Relaxed structures from a DFT study of O on P's site next to a vacancy of Ga in GaP (F-43m)

They can include metastable forms and reference structures, such as a clean host or a free molecule. Learned potentials proposed many of the starting structures, and made any amorphous part.

A periodic cell (Ga127OP127, net moment 2 μB), relaxed in DD-r2SCAN (10.7% exact exchange):
255
Lattice="-10.888 10.888 10.888 10.888 -10.888 10.888 10.888 10.888 -10.888" pbc="T T T"
Ga 8.217 10.825 -8.158
P 12.147 6.834 -6.834
P 9.559 9.421 -6.839
P 6.833 12.224 -6.815
Ga 10.869 5.452 -5.453
Ga 8.175 8.149 -5.454
Ga 13.547 8.159 -5.495
Ga 10.879 10.824 -5.497
Ga 16.32 5.448 -5.448
Ga 5.453 10.887 -5.447
Ga 8.17 13.599 -5.448
Ga 5.44 16.332 -5.437
P 6.805 4.084 -4.084
P 12.244 4.087 -4.087
P 17.688 4.085 -4.085
P 9.515 6.794 -4.069
P 14.945 6.815 -4.112
P 6.809 9.523 -4.088
P 12.244 9.523 -4.087
P 9.537 12.223 -4.112
P 4.087 12.254 -4.081
P 6.806 14.967 -4.085
Ga 5.449 2.727 -2.727
Ga 10.887 2.723 -2.723
Ga 16.343 2.717 -2.716
Ga 8.162 5.44 -2.713
Ga 13.609 5.447 -2.731
Ga 5.445 8.166 -2.723
Ga 10.883 8.162 -2.725
Ga 2.722 10.891 -2.723
Ga 8.168 10.887 -2.731
Ga 5.438 13.622 -2.717
Ga 2.711 16.39 -2.662
P 1.397 1.362 -1.361
P 6.824 1.373 -1.373
P 12.251 1.361 -1.361
P 4.094 4.102 -1.373
P 9.531 4.083 -1.357
P 14.975 4.081 -1.365
P 6.805 6.809 -1.357
P 12.251 6.805 -1.362
P 4.083 9.529 -1.361
P 9.526 9.53 -1.362
P 1.36 12.252 -1.36
P 6.803 12.254 -1.366
P 17.708 1.35 -1.349
P 4.071 14.986 -1.35
P 1.353 17.786 -1.271
Ga 5.468 0.02 -0.02
Ga 10.889 -0.001 0.001
Ga 16.337 -0.007 0.007
Ga 2.741 2.746 -0.02
Ga 8.174 2.726 0.004
Ga 13.613 2.723 -0.001
Ga 0.001 5.443 0.003
Ga 10.892 5.446 0.001
Ga 5.447 5.452 0.004
Ga 2.721 8.168 0.001
Ga 8.167 8.17 0.001
Ga 5.444 10.891 -0.001
Ga 2.714 13.615 0.007
Ga 0.234 -0.09 0.09
Ga -0.009 16.385 0.065
O 1.671 -1.051 1.051
P 4.083 1.362 1.324
P 6.801 -1.358 1.358
P 12.251 -1.362 1.362
P 17.697 -1.366 1.366
P -1.269 1.271 1.368
P 9.53 1.36 1.365
P 14.974 1.36 1.362
P 1.363 4.079 1.358
P 6.8 4.079 1.362
P 12.251 4.082 1.363
P 4.082 6.808 1.365
P 9.525 6.804 1.362
P 1.36 9.53 1.362
P 6.804 9.53 1.363
P 4.082 12.252 1.362
P 1.356 14.975 1.365
P -1.327 17.729 1.47
Ga 2.631 -0.09 2.487
Ga 5.433 -2.72 2.72
Ga 10.887 -2.722 2.723
Ga 16.335 -2.726 2.726
Ga 8.165 -0.002 2.72
Ga 13.61 0.006 2.728
Ga 0.001 2.711 2.72
Ga 5.434 2.713 2.719
Ga 10.889 2.724 2.727
Ga 16.35 2.706 2.723
Ga -2.72 5.437 2.721
Ga 2.719 5.443 2.72
Ga 8.163 5.442 2.725
Ga 13.617 5.439 2.723
Ga -0.001 8.166 2.723
Ga 5.445 8.168 2.727
Ga 10.887 8.166 2.722
Ga 2.727 10.889 2.728
Ga 8.161 10.895 2.723
Ga -0.005 13.613 2.727
Ga 5.428 13.628 2.722
Ga -2.712 16.343 2.738
Ga 2.66 16.383 2.729
P 3.993 -1.368 3.991
P 1.354 1.271 3.991
P 6.797 -4.079 4.079
P 12.247 -4.084 4.085
P 17.678 -4.094 4.094
P 9.526 -1.359 4.086
P 14.971 -1.358 4.083
P 6.794 1.355 4.077
P 12.252 1.373 4.096
P -1.358 4.075 4.079
P 4.076 4.073 4.077
P 9.525 4.082 4.088
P 14.981 4.076 4.085
P -4.084 6.8 4.084
P 1.363 6.805 4.086
P 6.804 6.804 4.088
P 12.251 6.802 4.083
P -1.363 9.526 4.085
P 4.095 9.53 4.096
P 9.524 9.529 4.083
P 1.363 12.25 4.083
P 6.798 12.26 4.085
P -1.373 14.957 4.094
P 4.058 15 4.073
Ga 10.884 -5.446 5.446
Ga 16.323 -5.448 5.448
Ga 8.158 -2.721 5.442
Ga 13.608 -2.718 5.443
Ga 5.384 -0.01 5.386
Ga 10.887 0.008 5.449
Ga 2.712 2.663 5.386
Ga 8.158 2.719 5.445
Ga 0 5.437 5.442
Ga 5.441 5.437 5.445
Ga -2.725 8.163 5.446
Ga 2.729 8.165 5.449
Ga 0.004 10.887 5.443
Ga -2.726 13.601 5.448
Ga 2.721 13.619 5.441
Ga 13.611 2.742 5.465
Ga 10.888 5.447 5.451
Ga 8.168 8.167 5.451
Ga 5.463 10.889 5.465
Ga 8.165 13.607 5.451
P 12.248 -6.81 6.81
P 9.521 -4.084 6.806
P 14.966 -4.079 6.805
P 6.77 -1.356 6.77
P 12.247 -1.358 6.806
P 4.071 1.35 6.79
P 9.525 1.372 6.812
P 1.365 4.048 6.77
P 6.806 4.085 6.81
P 12.253 4.118 6.84
P -6.812 6.811 6.816
P -1.363 6.8 6.806
P 4.093 6.803 6.812
P 9.53 6.809 6.813
P -4.088 9.527 6.81
P 1.363 9.525 6.806
P 6.839 9.532 6.84
P -1.358 12.245 6.805
P 4.087 12.254 6.807
Ga 5.428 -2.722 8.148
Ga 8.145 0.002 8.147
Ga -0.001 2.706 8.148
Ga 2.723 5.423 8.147
Ga 10.891 -8.175 8.176
Ga 8.165 -5.451 8.169
Ga 13.606 -5.436 8.162
Ga 10.883 -2.72 8.165
Ga 2.715 -0.007 8.161
Ga 5.438 2.717 8.155
Ga 10.887 2.741 8.182
Ga -2.73 5.443 8.169
Ga 8.17 5.448 8.178
Ga -5.454 8.17 8.176
Ga 0.001 8.161 8.165
Ga 5.462 8.166 8.182
Ga 10.889 8.168 8.177
Ga -2.714 10.884 8.162
Ga 2.725 10.889 8.166
Ga 8.224 10.878 8.226
P 9.533 -6.815 9.533
P 6.798 -4.085 9.517
P 12.245 -4.08 9.528
P 4.082 -1.361 9.524
P 9.513 -1.358 9.515
P 1.36 1.36 9.524
P 6.803 1.366 9.523
P -1.363 4.076 9.516
P 4.087 4.081 9.523
P -4.094 6.811 9.533
P 1.364 6.792 9.515
P -1.358 9.523 9.528
P 4.086 9.526 9.528
P -6.805 9.564 9.526
P 9.537 4.113 9.553
P 6.834 6.815 9.553
P 9.619 9.52 9.618
Ga 8.224 -8.225 10.898
Ga 5.463 -5.465 10.887
Ga 2.727 -2.727 10.888
Ga 8.161 -2.723 10.881
Ga -0.006 0.005 10.888
Ga 5.444 0.001 10.885
Ga 10.882 0.001 10.883
Ga -2.743 2.742 10.887
Ga 2.722 2.723 10.885
Ga 8.168 2.732 10.889
Ga -0.001 5.439 10.881
Ga 5.453 5.447 10.889
Ga -5.504 5.502 10.898
Ga -2.723 8.168 10.891
Ga 2.722 8.16 10.883
Ga 8.218 8.157 10.953
Ga -8.257 8.401 10.978
P 6.839 -6.84 12.244
P 4.095 -4.096 12.246
P 9.524 -4.083 12.247
P 1.36 -1.362 12.247
P 6.804 -1.363 12.246
P -1.375 1.373 12.246
P 4.083 1.362 12.247
P 9.526 1.362 12.247
P -4.118 4.118 12.244
P 1.359 4.082 12.246
P -1.362 6.802 12.247
P 4.083 6.805 12.247
P 6.809 4.088 12.254
P -6.895 6.898 12.256
Ga 5.445 -2.726 13.608
Ga 2.721 0 13.608
Ga 8.167 -0.001 13.606
Ga -0.005 2.724 13.608
Ga 5.445 2.724 13.61
Ga -2.73 5.447 13.609
Ga 2.72 5.446 13.606
P 4.082 -1.365 14.968
P 1.357 1.36 14.968
P 6.805 1.357 14.967
P -1.367 4.082 14.972
P 4.078 4.083 14.967
Ga 2.719 -2.72 16.333
Ga 0.001 -0.002 16.333
Ga 5.447 -0.004 16.324
Ga 2.718 2.726 16.324
P 1.363 -1.358 17.697
P -1.355 1.355 17.704
P 4.094 1.373 17.674
Ga 2.741 0.02 19.03

A periodic cell (Ga127OP127, charge -1, net moment 1 μB), relaxed in DD-r2SCAN (10.7% exact exchange):
255
Lattice="-10.888 10.888 10.888 10.888 -10.888 10.888 10.888 10.888 -10.888" pbc="T T T"
P 9.551 12.16 -9.453
Ga 8.282 10.802 -7.94
P 6.901 6.898 -6.807
P 6.816 12.247 -6.772
O 9.217 9.841 -6.491
Ga 5.509 5.502 -5.451
Ga 13.51 8.085 -5.55
Ga 8.282 8.392 -5.53
Ga 10.671 10.79 -5.542
Ga 16.313 5.444 -5.439
Ga 5.432 10.907 -5.424
P 9.551 6.878 -4.172
P 12.164 9.504 -4.181
P 6.822 4.098 -4.093
P 12.244 4.084 -4.077
P 17.689 4.082 -4.077
P 4.098 6.815 -4.09
P 14.936 6.816 -4.109
P 6.816 9.56 -4.084
P 9.498 12.246 -4.086
P 4.07 12.26 -4.072
Ga 8.186 5.505 -2.783
Ga 5.453 2.736 -2.729
Ga 10.895 2.727 -2.722
Ga 16.341 2.715 -2.707
Ga 2.732 5.447 -2.727
Ga 13.614 5.442 -2.732
Ga 5.461 8.172 -2.732
Ga 10.886 8.168 -2.738
Ga 2.716 10.887 -2.717
Ga 8.151 10.91 -2.699
Ga 5.436 13.621 -2.711
Ga 2.721 16.34 -2.721
P 6.801 1.367 -1.362
P 12.252 1.359 -1.353
P 4.086 4.086 -1.362
P 9.524 4.114 -1.392
P 14.974 4.082 -1.358
P 1.363 6.802 -1.363
P 6.816 6.812 -1.371
P 12.247 6.807 -1.369
P 4.091 9.527 -1.366
P 9.526 9.531 -1.363
P 1.359 12.248 -1.359
P 4.078 14.977 -1.355
P 1.382 17.703 -1.365
P 17.71 1.351 -1.345
P 6.794 12.262 -1.342
Ga 5.425 0.004 0
Ga 10.888 0.001 0.003
Ga 2.726 2.712 -0.002
Ga 8.164 2.742 -0.02
Ga 13.621 2.717 0.003
Ga 0.002 5.435 0.003
Ga 5.451 5.446 -0.008
Ga 10.89 5.447 -0.008
Ga 2.726 8.164 -0.003
Ga 8.171 8.17 -0.001
Ga 13.606 8.166 -0.009
Ga 5.44 10.888 0.01
Ga 10.885 10.889 -0.001
Ga 2.721 13.611 0.008
Ga 0.05 16.327 -0.005
Ga 5.421 16.35 0.018
Ga 16.397 -0.007 0.058
Ga 19.074 2.66 0.061
Ga 2.66 19.114 0.062
P 6.792 -1.359 1.363
P 12.251 -1.362 1.363
P 4.048 1.335 1.372
P 9.52 1.37 1.351
P 14.986 1.354 1.371
P 1.359 4.074 1.363
P 6.794 4.077 1.361
P 12.251 4.081 1.358
P 4.084 6.8 1.36
P 9.526 6.802 1.362
P 1.363 9.527 1.359
P 6.806 9.524 1.365
P -1.361 12.248 1.361
P 4.083 12.247 1.367
P 1.382 14.967 1.371
P 4.053 17.696 1.364
P 1.199 20.267 1.446
P 17.789 -1.363 1.454
Ga 2.622 -0.106 2.642
Ga 10.885 -2.723 2.722
Ga 16.352 -2.721 2.724
Ga 8.155 0.002 2.715
Ga 13.615 -0.004 2.726
Ga -0.002 2.706 2.724
Ga 5.418 2.701 2.713
Ga 10.885 2.721 2.718
Ga 16.349 2.712 2.728
Ga -2.717 5.443 2.726
Ga 2.718 5.435 2.722
Ga 8.159 5.438 2.72
Ga 13.614 5.441 2.72
Ga 0.001 8.166 2.721
Ga 5.442 8.162 2.724
Ga 10.889 8.165 2.722
Ga 2.719 10.891 2.728
Ga 8.166 10.89 2.726
Ga 0.002 13.619 2.719
Ga 5.434 13.621 2.732
Ga -2.665 16.355 2.743
Ga 2.66 16.394 2.782
P 1.199 17.778 3.935
P 6.792 -4.082 4.085
P 12.251 -4.081 4.082
P 4.035 -1.378 4.066
P 9.52 -1.363 4.082
P 14.982 -1.358 4.086
P 1.276 1.263 4.06
P 6.789 1.353 4.082
P 12.248 1.36 4.081
P 4.047 4.046 4.087
P -1.362 4.081 4.087
P 9.522 4.079 4.082
P 14.979 4.078 4.084
P -4.082 6.809 4.081
P 1.363 6.805 4.086
P 6.793 6.792 4.086
P 12.251 6.802 4.083
P -1.359 9.53 4.083
P 4.083 9.526 4.086
P 9.529 9.527 4.086
P -4.079 12.252 4.084
P 1.363 12.253 4.088
P 6.803 12.251 4.084
P -1.337 14.975 4.102
P 4.07 14.98 4.079
Ga 10.888 -5.441 5.445
Ga 8.155 -2.729 5.446
Ga 13.615 -2.718 5.441
Ga 5.407 -0.028 5.417
Ga 10.884 -0.003 5.441
Ga 2.657 2.652 5.424
Ga 8.154 2.715 5.44
Ga 13.604 2.726 5.443
Ga -0.003 5.443 5.445
Ga 5.422 5.42 5.443
Ga 10.883 5.442 5.443
Ga -2.722 8.17 5.446
Ga 8.161 8.16 5.445
Ga -5.442 10.893 5.445
Ga 5.446 10.889 5.449
Ga -2.706 13.616 5.437
Ga 0.087 16.381 5.389
Ga -2.737 2.745 5.466
Ga 2.725 8.166 5.451
Ga 0.008 10.891 5.45
Ga 2.726 13.621 5.452
P 12.252 -6.797 6.804
P 9.52 -4.093 6.814
P 6.789 -1.362 6.798
P 12.248 -1.364 6.804
P 4.063 1.345 6.789
P 9.522 1.358 6.803
P -4.094 4.102 6.819
P 1.356 4.07 6.798
P 6.799 4.079 6.809
P 12.247 4.085 6.804
P -6.805 6.811 6.804
P -1.36 6.808 6.809
P 4.088 6.802 6.813
P 9.527 6.805 6.805
P -4.085 9.528 6.808
P 1.374 9.53 6.82
P 6.809 9.527 6.808
P -1.359 12.249 6.811
P 4.089 12.248 6.814
P -6.799 12.258 6.805
Ga 5.418 -2.732 8.145
Ga 2.657 -0.02 8.097
Ga 10.895 -8.166 8.171
Ga 8.164 -5.464 8.186
Ga 10.885 -2.727 8.165
Ga 8.154 -0.004 8.159
Ga -0.006 2.712 8.156
Ga 5.428 2.711 8.155
Ga 10.888 2.719 8.164
Ga 2.722 5.434 8.162
Ga 8.169 5.445 8.171
Ga -2.727 5.456 8.178
Ga -5.454 8.176 8.177
Ga 0.003 8.169 8.171
Ga 5.458 8.166 8.178
Ga 10.89 8.163 8.176
Ga -8.162 10.896 8.178
Ga -2.724 10.891 8.168
Ga 2.745 10.888 8.189
Ga 8.182 10.881 8.172
P 12.244 -9.521 9.528
P 6.794 -4.083 9.521
P 4.047 -1.357 9.49
P 9.522 -1.362 9.523
P 1.356 1.353 9.514
P 6.799 1.364 9.523
P -1.363 4.08 9.524
P 4.09 4.084 9.529
P 9.534 4.085 9.529
P -4.092 6.81 9.535
P 1.367 6.803 9.528
P 6.829 6.817 9.548
P -6.818 9.523 9.537
P -1.363 9.527 9.531
P 9.551 9.546 9.531
P 9.524 -6.836 9.558
P 4.122 9.53 9.564
Ga 5.451 -5.453 10.89
Ga 8.159 -2.725 10.883
Ga 5.422 -0.002 10.864
Ga 10.883 -0.001 10.886
Ga -2.727 2.734 10.901
Ga 2.722 2.718 10.879
Ga 8.169 2.727 10.889
Ga 0 5.444 10.888
Ga 5.46 5.448 10.892
Ga -2.732 8.172 10.894
Ga 2.732 8.166 10.892
Ga 8.223 8.186 10.912
Ga -10.801 10.833 10.937
P 4.084 -4.084 12.245
P 9.526 -4.083 12.246
P 1.363 -1.358 12.249
P 6.793 -1.358 12.236
P 4.088 1.369 12.247
P 1.367 4.083 12.247
P -1.365 6.804 12.249
P 9.557 6.772 12.216
P 6.816 -6.815 12.256
P -1.36 1.365 12.252
P -4.092 4.091 12.254
P 6.829 4.104 12.261
P 4.096 6.809 12.253
Ga 5.442 -2.72 13.607
Ga 2.725 0.006 13.61
Ga 8.161 0 13.604
Ga 0.003 2.727 13.613
Ga 5.458 2.734 13.61
Ga -2.732 5.45 13.616
Ga 2.732 5.448 13.61
Ga -5.475 8.163 13.607
P 4.083 -1.358 14.971
P 1.374 1.376 14.974
P -1.362 4.087 14.972
P 4.122 4.12 14.975
Ga 5.44 -5.434 16.332
Ga 2.719 -2.717 16.335
Ga 0.008 0.006 16.336
Ga -2.724 2.724 16.335
Ga 2.745 2.745 16.332
P 1.363 -1.356 17.697
P -1.359 1.366 17.693

A periodic cell (Ga127OP127, charge -2), relaxed in DD-r2SCAN (10.7% exact exchange):
255
Lattice="-10.888 10.888 10.888 10.888 -10.888 10.888 10.888 10.888 -10.888" pbc="T T T"
P 9.553 12.149 -9.452
Ga 8.276 10.777 -7.955
P 6.904 6.879 -6.831
P 6.816 12.237 -6.779
O 9.213 9.841 -6.491
Ga 8.276 8.377 -5.555
Ga 10.676 10.777 -5.555
Ga 5.516 5.508 -5.466
Ga 13.545 8.074 -5.53
Ga 16.317 5.439 -5.438
Ga 5.429 10.905 -5.427
Ga 8.148 13.624 -5.427
P 9.553 6.879 -4.182
P 12.174 9.501 -4.182
P 6.822 4.101 -4.101
P 12.241 4.092 -4.089
P 17.693 4.077 -4.075
P 4.098 6.813 -4.094
P 6.816 9.553 -4.094
P 9.501 12.237 -4.094
P 4.076 17.697 -4.076
Ga 8.188 5.508 -2.794
Ga 5.457 2.74 -2.735
Ga 10.899 2.732 -2.731
Ga 16.345 2.709 -2.704
Ga 2.734 5.448 -2.73
Ga 13.615 5.439 -2.736
Ga 5.459 8.174 -2.738
Ga 10.886 8.167 -2.747
Ga 2.711 10.894 -2.713
Ga 8.148 10.905 -2.708
Ga 5.429 13.624 -2.708
Ga 2.701 16.352 -2.697
P 1.353 1.355 -1.352
P 6.805 1.369 -1.367
P 12.251 1.362 -1.357
P 4.087 4.086 -1.365
P 9.525 4.117 -1.398
P 14.975 4.079 -1.358
P 1.363 6.8 -1.362
P 6.816 6.813 -1.376
P 12.247 6.806 -1.374
P 4.089 9.529 -1.368
P 9.525 9.529 -1.368
P 1.357 12.256 -1.355
P 4.073 14.98 -1.351
P 17.71 1.343 -1.343
P 6.793 12.26 -1.346
P 1.356 17.698 -1.334
Ga 5.429 0.005 -0.005
Ga 10.889 0.002 0
Ga 2.727 2.707 -0.005
Ga 8.167 2.745 -0.025
Ga 13.622 2.714 0.004
Ga 0.002 5.432 0.004
Ga 5.452 5.448 -0.012
Ga 10.89 5.448 -0.012
Ga 16.34 5.432 0.004
Ga 2.724 8.166 -0.003
Ga 8.168 8.171 -0.004
Ga 13.606 8.164 -0.012
Ga 5.435 10.894 0.01
Ga 10.882 10.885 -0.004
Ga 2.701 13.634 0.02
Ga 5.419 16.352 0.02
Ga 16.404 -0.022 0.064
Ga 19.076 2.65 0.064
Ga -0.064 16.403 0.071
Ga 2.65 19.117 0.071
P 9.522 1.372 1.349
P 6.795 -1.359 1.361
P 12.25 -1.362 1.362
P 17.792 -1.387 1.436
P 14.986 1.35 1.369
P 4.073 1.355 1.369
P 1.359 4.07 1.363
P 6.804 4.087 1.358
P 12.251 4.081 1.357
P 17.704 4.068 1.369
P -1.36 6.803 1.361
P 4.084 6.8 1.359
P 9.528 6.805 1.36
P 1.363 9.53 1.359
P 6.804 9.526 1.363
P 4.076 12.256 1.365
P 1.356 14.997 1.366
P 4.056 17.698 1.366
P -1.232 17.816 1.484
P 1.238 20.285 1.484
Ga 2.657 -0.086 2.631
Ga 16.357 -2.721 2.723
Ga 8.157 0.003 2.713
Ga 13.614 -0.003 2.728
Ga -0.002 2.697 2.723
Ga 5.433 2.712 2.711
Ga 10.885 2.724 2.719
Ga 16.347 2.706 2.73
Ga -2.72 5.44 2.728
Ga 2.718 5.432 2.72
Ga 8.163 5.444 2.721
Ga 13.612 5.441 2.722
Ga 0.001 8.168 2.721
Ga 5.442 8.163 2.725
Ga 10.889 8.164 2.724
Ga 2.719 10.896 2.728
Ga 8.166 10.887 2.728
Ga 0.001 13.64 2.72
Ga 5.433 13.621 2.734
Ga 2.65 16.403 2.785
P 1.237 17.816 3.953
P 6.795 -4.084 4.085
P 12.25 -4.083 4.082
P 4.051 -1.371 4.073
P 9.521 -1.363 4.081
P 14.978 -1.359 4.085
P 1.286 1.261 4.057
P 6.796 1.357 4.081
P 12.246 1.362 4.083
P 4.049 4.046 4.085
P -1.363 4.076 4.085
P 9.524 4.083 4.084
P 14.977 4.076 4.085
P -4.084 6.807 4.083
P 1.36 6.803 4.082
P 6.793 6.793 4.088
P 12.251 6.803 4.086
P -1.359 9.532 4.081
P 4.083 9.528 4.086
P 9.529 9.525 4.089
P 6.804 12.249 4.085
P -4.079 12.257 4.081
P 1.361 12.258 4.085
P -1.352 15.003 4.073
P 4.071 14.983 4.077
Ga 10.889 -5.444 5.446
Ga 8.157 -2.731 5.447
Ga 13.614 -2.717 5.441
Ga 5.418 -0.027 5.417
Ga 10.882 -0.001 5.443
Ga 2.657 2.65 5.422
Ga 8.157 2.716 5.442
Ga 13.599 2.731 5.45
Ga -0.006 5.44 5.441
Ga 5.421 5.419 5.443
Ga -2.722 8.172 5.443
Ga 2.721 8.165 5.446
Ga -5.439 10.897 5.442
Ga 0.009 10.897 5.447
Ga -2.696 13.636 5.418
Ga 2.727 13.624 5.45
Ga 0.091 16.396 5.358
Ga 10.881 5.447 5.452
Ga 8.163 8.157 5.453
Ga 5.449 10.886 5.453
Ga 8.168 13.604 5.453
P 12.251 -6.801 6.806
P 4.073 -4.075 6.799
P 9.522 -4.095 6.816
P 6.796 -1.363 6.801
P 12.246 -1.362 6.806
P 4.064 1.343 6.787
P 9.525 1.361 6.806
P 14.956 1.372 6.817
P -4.095 4.097 6.817
P 1.353 4.068 6.794
P 6.796 4.077 6.805
P 12.245 4.089 6.812
P -1.361 6.807 6.806
P 4.079 6.802 6.806
P 9.525 6.804 6.814
P -4.084 9.529 6.806
P 1.372 9.531 6.816
P 6.809 9.525 6.813
P 4.089 12.248 6.813
P 9.529 12.245 6.813
P -6.799 12.257 6.805
P -1.359 12.257 6.801
Ga 2.657 -0.022 8.094
Ga 10.899 -8.176 8.177
Ga 8.167 -5.469 8.189
Ga 5.433 -2.733 8.157
Ga 10.885 -2.725 8.168
Ga 8.157 -0.002 8.161
Ga -0.008 2.706 8.15
Ga 5.426 2.709 8.153
Ga 10.875 2.733 8.177
Ga 2.718 5.432 8.158
Ga 8.16 5.439 8.18
Ga -2.728 5.454 8.175
Ga -5.455 8.178 8.177
Ga 0.003 8.169 8.168
Ga 5.453 8.155 8.177
Ga 10.889 8.164 8.196
Ga -8.161 10.893 8.18
Ga -2.72 10.897 8.161
Ga 2.746 10.886 8.189
Ga 8.192 10.861 8.192
P 6.804 -4.086 9.531
P 4.049 -1.36 9.49
P 9.524 -1.36 9.527
P 1.353 1.35 9.512
P 6.796 1.361 9.521
P -1.363 4.076 9.52
P 4.079 4.079 9.523
P 9.533 4.095 9.539
P -4.091 6.809 9.533
P 1.365 6.803 9.526
P 6.811 6.813 9.536
P -6.817 9.521 9.539
P -1.362 9.53 9.527
P 9.525 -6.842 9.561
P 4.119 9.528 9.561
P 9.536 9.517 9.559
Ga 8.163 -2.723 10.888
Ga 5.421 -0.002 10.863
Ga 10.881 0.008 10.891
Ga -2.728 2.731 10.898
Ga 2.718 2.714 10.876
Ga 8.16 2.736 10.883
Ga 0 5.441 10.885
Ga 5.458 5.439 10.883
Ga -2.731 8.172 10.891
Ga 2.734 8.164 10.892
Ga 8.252 8.075 10.953
Ga -10.797 10.802 10.953
P 4.084 -4.085 12.245
P 1.36 -1.362 12.248
P 6.793 -1.357 12.237
P 4.079 1.362 12.246
P 9.525 1.37 12.249
P 1.365 4.082 12.247
P -1.364 6.803 12.247
P -1.361 1.362 12.251
P -4.091 4.089 12.253
P 6.811 4.092 12.257
P 4.096 6.806 12.251
Ga 8.252 5.509 13.519
Ga 5.442 -2.719 13.607
Ga 2.721 0.002 13.609
Ga 8.163 0.009 13.601
Ga 0.003 2.724 13.613
Ga 5.453 2.732 13.599
Ga -2.731 5.447 13.616
Ga 2.734 5.448 13.608
Ga -5.474 8.164 13.608
Ga -0.002 8.165 13.609
P 4.083 -1.358 14.972
P 1.372 1.372 14.976
P -1.362 4.083 14.974
P 4.119 4.117 14.973
Ga 5.435 -5.434 16.338
Ga 2.719 -2.716 16.34
Ga 0.009 0.003 16.341
Ga 2.746 2.745 16.331
P 1.361 -1.359 17.702
